Relaxed crystal structures

Nb3O (R-3c), relaxed in r2SCAN+rVV10:
{"group": "R-3c", "cell": {"a": 5.23, "c": 14.974}, "sites": [["Nb", "18e", 0.3252, 0, 0.25], ["O", "6b", 0, 0, 0]]}

NbMo2Ga2 (P4/mbm), relaxed in r2SCAN+rVV10:
{"group": "P4/mbm", "cell": {"a": 6.792, "c": 3.363}, "sites": [["Nb", "2a", 0, 0, 0], ["Mo", "4h", 0.1747, 0.6747, 0.5], ["Ga", "4g", 0.3736, 0.8736, 0]]}
